Relaxed structures: P63/mmc Ti2AlN(0001) on R3c ZnSnO3(11-20)

11 cells of Ti2AlN(0001) on 2 of ZnSnO3(11-20), with [14-50] along [2-201]; the film is strained by +4.0% and −2.9% in the plane and −0.2% along its normal. The learned potential PET-MAD placed the film on the substrate, for up to three pairs of terminations. DFT then relaxed up to 6 Å on each side of the interface, with the rest of the substrate held and the rest of the film rigid, and the same atoms of each slab alone.

The interface (22 Al, 22 N, 84 O, 28 Sn, 44 Ti and 28 Zn atoms), relaxed in r2SCAN+rVV10:
228
Lattice="0.5841 7.6424 0 -11.1355 0 0 0 0 44.8" pbc="T T F"
O -6.794 4.895 6.989
O -1.227 4.895 6.989
O -10.466 2.051 7.298
O -4.899 2.051 7.298
O -8.507 7.431 7.365
O -2.939 7.431 7.365
Zn -5.72 3.661 7.869
Zn -0.152 3.661 7.869
Zn -11.042 0.101 8.001
Zn -5.474 0.101 8.001
Sn -8.217 5.562 8.115
Sn -2.65 5.562 8.115
Sn -8.729 1.664 8.191
Sn -3.161 1.664 8.191
O -8.561 3.578 8.815
O -2.993 3.578 8.815
O -10.167 5.89 8.798
O -4.599 5.89 8.798
O -6.961 0.985 8.987
O -1.393 0.985 8.987
O -9.741 0.929 9.803
O -4.174 0.929 9.803
O -5.868 3.554 9.918
O -0.301 3.554 9.918
O -7.373 5.887 9.925
O -1.806 5.887 9.925
Sn -5.466 5.471 10.635
Sn 0.102 5.471 10.635
Sn -5.811 1.674 10.702
Sn -0.243 1.674 10.702
Zn -8.025 3.845 10.71
Zn -2.457 3.845 10.71
Zn -7.724 7.621 10.761
Zn -2.156 7.621 10.761
O -5.603 7.376 11.432
O -0.035 7.376 11.432
O -7.679 2.053 11.535
O -2.111 2.053 11.535
O -9.46 4.785 11.727
O -3.892 4.785 11.727
O -6.68 4.784 12.297
O -1.112 4.784 12.297
O -10.468 2.055 12.49
O -4.9 2.055 12.49
O -8.373 7.38 12.582
O -2.805 7.38 12.582
Zn -5.568 0 13.334
Zn -0.001 0 13.334
Sn -8.585 1.663 13.334
Sn -3.017 1.663 13.334
Zn -5.276 3.821 13.334
Zn 0.291 3.821 13.334
Sn -8.293 5.484 13.334
Sn -2.725 5.484 13.334
O -8.665 3.559 14.087
O -3.097 3.559 14.087
O -10.176 5.876 14.179
O -4.608 5.876 14.179
O -6.972 0.963 14.371
O -1.404 0.963 14.371
O -9.756 0.963 14.931
O -4.188 0.963 14.931
O -7.392 5.876 15.124
O -1.824 5.876 15.124
O -5.881 3.559 15.216
O -0.313 3.559 15.216
Zn -8.352 0 15.968
Zn -2.784 0 15.968
Sn -5.801 1.663 15.968
Sn -0.233 1.663 15.968
Zn -8.06 3.821 15.968
Zn -2.492 3.821 15.968
Sn -5.509 5.484 15.968
Sn 0.059 5.484 15.968
O -5.589 7.38 16.721
O -0.021 7.38 16.721
O -7.684 2.055 16.812
O -2.116 2.055 16.812
O -9.464 4.784 17.005
O -3.896 4.784 17.005
O -6.68 4.784 17.565
O -1.112 4.784 17.565
O -10.468 2.055 17.758
O -4.9 2.055 17.758
O -8.373 7.38 17.849
O -2.805 7.38 17.849
Zn -5.568 0 18.602
Zn -0.001 0 18.602
Sn -8.585 1.663 18.602
Sn -3.017 1.663 18.602
Zn -5.276 3.821 18.602
Zn 0.291 3.821 18.602
Sn -8.293 5.484 18.602
Sn -2.725 5.484 18.602
O -8.665 3.559 19.355
O -3.097 3.559 19.355
O -10.176 5.876 19.446
O -4.608 5.876 19.446
O -6.989 0.944 19.624
O -1.426 0.932 19.661
O -9.779 0.953 20.203
O -4.224 0.965 20.174
O -7.401 5.827 20.418
O -1.829 5.814 20.428
O -5.855 3.563 20.487
O -0.278 3.565 20.482
Zn -2.186 7.638 21.112
Sn -5.842 1.674 21.184
Sn -0.249 1.689 21.233
Zn -8.102 3.842 21.246
Zn -2.522 3.876 21.249
Sn -5.479 5.456 21.244
Zn -7.82 7.593 21.217
Sn 0.107 5.47 21.261
O -5.701 7.373 21.943
O -0.089 7.393 22.028
O -7.702 2.064 22.06
O -2.127 2.121 22.061
O -9.422 4.795 22.369
O -3.883 4.773 22.445
O -6.611 4.804 22.884
O -0.948 4.817 22.909
O -2.964 7.418 22.901
O -10.519 2.035 23.047
O -4.931 1.991 23.041
O -8.509 7.354 23.091
Zn -5.445 0.064 23.609
Zn -0.017 0.071 23.834
Zn -5.299 3.725 23.846
Sn -8.614 1.629 23.873
Sn -2.939 1.573 23.865
Sn -2.513 5.656 23.916
Zn -10.623 3.862 23.99
Sn -8.146 5.534 24.011
O -6.418 2.751 25.449
O -4.468 4.639 25.446
O -10.53 6.295 25.355
O -5.234 7.517 25.422
O -0.522 1.253 25.459
O -1.436 3.978 25.483
Ti -8.23 2.269 26.517
Ti -9.164 5.068 26.493
Ti -10.49 0.126 26.631
Ti -2.293 0.861 26.581
Ti -5.343 1.516 26.614
Ti -0.193 2.878 26.584
Ti -3.112 3.622 26.603
Ti -0.928 5.674 26.563
Ti -3.932 6.367 26.555
Ti -6.874 7.081 26.62
Ti -6.071 4.253 26.651
N -4.037 0.373 27.738
N -7.022 1.075 27.737
N -9.988 1.78 27.726
N -7.847 3.857 27.712
N 0.314 4.555 27.731
N -2.656 5.221 27.744
N -1.853 2.444 27.78
N -4.849 3.157 27.798
N -5.625 5.95 27.756
N -8.615 6.615 27.759
N -0.476 7.339 27.761
Ti -8.753 0.619 28.875
Ti -0.586 1.304 28.921
Ti -3.584 1.988 28.912
Ti -6.577 2.691 28.917
Ti -9.54 3.404 28.855
Ti -1.392 4.09 28.906
Ti -4.368 4.791 28.912
Ti -7.371 5.463 28.889
Ti -10.337 6.168 28.897
Ti -2.194 6.861 28.885
Ti -5.168 7.559 28.905
Al -10.424 0.172 31.133
Al -2.272 0.867 31.133
Al -5.256 1.562 31.133
Al -8.24 2.256 31.133
Al -0.088 2.951 31.133
Al -3.072 3.646 31.133
Al -6.056 4.341 31.133
Al -9.04 5.036 31.133
Al -0.888 5.73 31.133
Al -3.872 6.425 31.133
Al -6.856 7.12 31.133
Ti -8.723 0.625 33.334
Ti -0.572 1.32 33.334
Ti -3.556 2.015 33.334
Ti -6.54 2.709 33.334
Ti -9.523 3.404 33.334
Ti -1.372 4.099 33.334
Ti -4.356 4.794 33.334
Ti -7.34 5.489 33.334
Ti -10.323 6.183 33.334
Ti -2.172 6.878 33.334
Ti -5.156 7.573 33.334
N -4.021 0.39 34.492
N -7.005 1.085 34.492
N -9.989 1.78 34.492
N -1.837 2.475 34.492
N -4.821 3.169 34.492
N -7.805 3.864 34.492
N 0.346 4.559 34.492
N -2.638 5.254 34.492
N -5.621 5.949 34.492
N -8.605 6.643 34.492
N -0.454 7.338 34.492
Ti -10.456 0.154 35.655
Ti -2.304 0.849 35.655
Ti -5.288 1.543 35.655
Ti -8.272 2.238 35.655
Ti -0.12 2.933 35.655
Ti -3.104 3.627 35.655
Ti -6.088 4.322 35.655
Ti -9.072 5.017 35.655
Ti -0.92 5.712 35.655
Ti -3.904 6.407 35.655
Ti -6.888 7.101 35.655
Al -8.769 0.599 37.88
Al -0.617 1.294 37.88
Al -3.601 1.988 37.88
Al -6.585 2.683 37.88
Al -9.569 3.378 37.88
Al -1.417 4.073 37.88
Al -4.401 4.768 37.88
Al -7.385 5.462 37.88
Al -10.369 6.157 37.88
Al -2.217 6.852 37.88
Al -5.201 7.546 37.88

The strained slab of P63/mmc Ti2AlN(0001) alone (22 Al, 22 N and 44 Ti atoms), relaxed in r2SCAN+rVV10:
88
Lattice="0.5841 7.6424 0 -11.1355 0 0 0 0 25.6" pbc="T T F"
Ti -10.524 0.146 7.161
Ti -2.372 0.841 7.161
Ti -5.356 1.536 7.161
Ti -8.34 2.231 7.161
Ti -0.188 2.925 7.161
Ti -3.172 3.62 7.161
Ti -6.156 4.315 7.161
Ti -9.14 5.01 7.161
Ti -0.988 5.705 7.161
Ti -3.972 6.399 7.161
Ti -6.956 7.094 7.161
N -4.088 0.382 8.283
N -7.071 1.077 8.283
N -10.055 1.772 8.283
N -1.904 2.467 8.283
N -4.887 3.161 8.283
N -7.871 3.856 8.283
N 0.28 4.551 8.283
N -2.704 5.246 8.283
N -5.687 5.941 8.283
N -8.671 6.635 8.283
N -0.52 7.33 8.283
Ti -8.791 0.616 9.441
Ti -0.64 1.311 9.441
Ti -3.624 2.005 9.441
Ti -6.608 2.7 9.441
Ti -9.591 3.395 9.441
Ti -1.44 4.09 9.441
Ti -4.424 4.784 9.441
Ti -7.407 5.479 9.441
Ti -10.391 6.174 9.441
Ti -2.24 6.869 9.441
Ti -5.224 7.564 9.441
Al -10.481 0.171 11.681
Al -2.329 0.866 11.681
Al -5.313 1.561 11.681
Al -8.297 2.256 11.681
Al -0.145 2.95 11.681
Al -3.129 3.645 11.681
Al -6.113 4.34 11.681
Al -9.097 5.035 11.681
Al -0.945 5.729 11.681
Al -3.929 6.424 11.681
Al -6.913 7.119 11.681
Ti -8.78 0.624 13.883
Ti -0.629 1.319 13.883
Ti -3.612 2.014 13.883
Ti -6.596 2.708 13.883
Ti -9.58 3.403 13.883
Ti -1.429 4.098 13.883
Ti -4.413 4.793 13.883
Ti -7.396 5.488 13.883
Ti -10.38 6.182 13.883
Ti -2.228 6.877 13.883
Ti -5.212 7.572 13.883
N -4.078 0.389 15.041
N -7.062 1.084 15.041
N -10.046 1.779 15.041
N -1.894 2.474 15.041
N -4.878 3.168 15.041
N -7.862 3.863 15.041
N 0.29 4.558 15.041
N -2.694 5.253 15.041
N -5.678 5.947 15.041
N -8.662 6.642 15.041
N -0.51 7.337 15.041
Ti -10.512 0.153 16.204
Ti -2.361 0.848 16.204
Ti -5.345 1.542 16.204
Ti -8.329 2.237 16.204
Ti -0.177 2.932 16.204
Ti -3.161 3.627 16.204
Ti -6.145 4.321 16.204
Ti -9.129 5.016 16.204
Ti -0.977 5.711 16.204
Ti -3.961 6.406 16.204
Ti -6.945 7.1 16.204
Al -8.826 0.598 18.429
Al -0.674 1.293 18.429
Al -3.658 1.987 18.429
Al -6.642 2.682 18.429
Al -9.626 3.377 18.429
Al -1.474 4.072 18.429
Al -4.458 4.766 18.429
Al -7.442 5.461 18.429
Al -10.425 6.156 18.429
Al -2.274 6.851 18.429
Al -5.258 7.545 18.429
